Relaxed surfaces of NaKUSiO6 (P42/m)

Miller indices refer to the conventional cell with roughly a = 5.5 Å, c = 9.7 Å. A slab's termination, or an adsorbate's site, needn't be the most stable one. Unless it was free, the lattice is the bulk crystal's, which may come from another functional.

A (101) slab (8 K, 8 Na, 48 O, 8 Si and 8 U atoms), relaxed in r2SCAN with the first 28 atoms held:
80
Lattice="10.8788 0 0 0 11.1558 0 0 0 25.058" pbc="T T F"
O 2.049 10.683 9.921
O 7.488 10.683 9.921
O 4.37 1.207 10.031
O 9.81 1.207 10.031
K 0 3.726 10.515
K 5.439 3.726 10.515
Si 2.72 9.303 10.515
Si 8.159 9.303 10.515
O 1.528 8.178 10.655
O 6.967 8.178 10.655
O 4.635 6.373 10.769
O 10.074 6.373 10.769
O 2.049 2.183 11.404
O 7.488 2.183 11.404
Na 0 0.274 11.703
Na 5.439 0.274 11.703
Na 2.72 5.851 11.703
Na 8.159 5.851 11.703
O 3.39 9.52 12.002
O 8.83 9.52 12.002
O 0.805 5.33 12.636
O 6.244 5.33 12.636
O 3.912 3.525 12.75
O 9.351 3.525 12.75
Si 2.72 2.4 12.89
Si 8.159 2.4 12.89
K 0 7.977 12.89
K 5.439 7.977 12.89
Na 2.409 7.202 6.529
O 2.075 4.974 6.753
Na 4.758 2.859 7.204
Na 0.234 3.776 7.209
O 3.346 1.101 7.507
O 8.632 0.537 7.593
Na 8.119 9.477 7.651
O 9.402 6.269 7.869
O 0.778 8.122 7.852
O 6.179 8.165 7.887
K 0.196 10.85 8.007
O 3.901 6.298 8.068
Si 2.731 5.112 8.204
K 5.297 10.759 8.152
O 6.531 2.129 8.466
O 9.045 3.731 8.515
Si 8.458 5.183 8.51
O 1.029 2.178 8.573
O 3.452 3.807 8.831
O 7.069 5.515 9.158
O 1.523 5.629 9.246
U 2.693 1.641 9.309
U 8.154 1.551 9.256
U 5.41 7.25 9.319
U 0.043 7.26 9.328
O 9.348 8.827 9.462
O 3.962 8.854 9.556
O 1.157 10.5 13.217
O 6.441 10.513 13.411
O 3.426 1.037 13.501
O 8.921 1.09 13.452
O 1.511 2.83 13.895
O 6.921 2.848 13.872
U 2.751 10.193 13.976
U 0.012 4.401 14.082
U 5.459 4.415 14.09
O 3.848 6.151 14.15
U 8.184 10.185 14.106
O 9.313 6.104 14.167
O 2.079 8.09 14.534
O 7.434 7.968 14.577
O 9.906 9.761 14.723
Si 7.927 6.513 14.799
Si 2.476 6.584 14.771
O 4.188 9.879 15.001
O 6.954 5.464 15.444
O 1.445 5.619 15.431
K 5.587 1.032 15.526
O 4.714 3.573 15.503
O 10.161 3.613 15.536
O 7.755 10.981 15.838
K 10.002 1.066 16.03
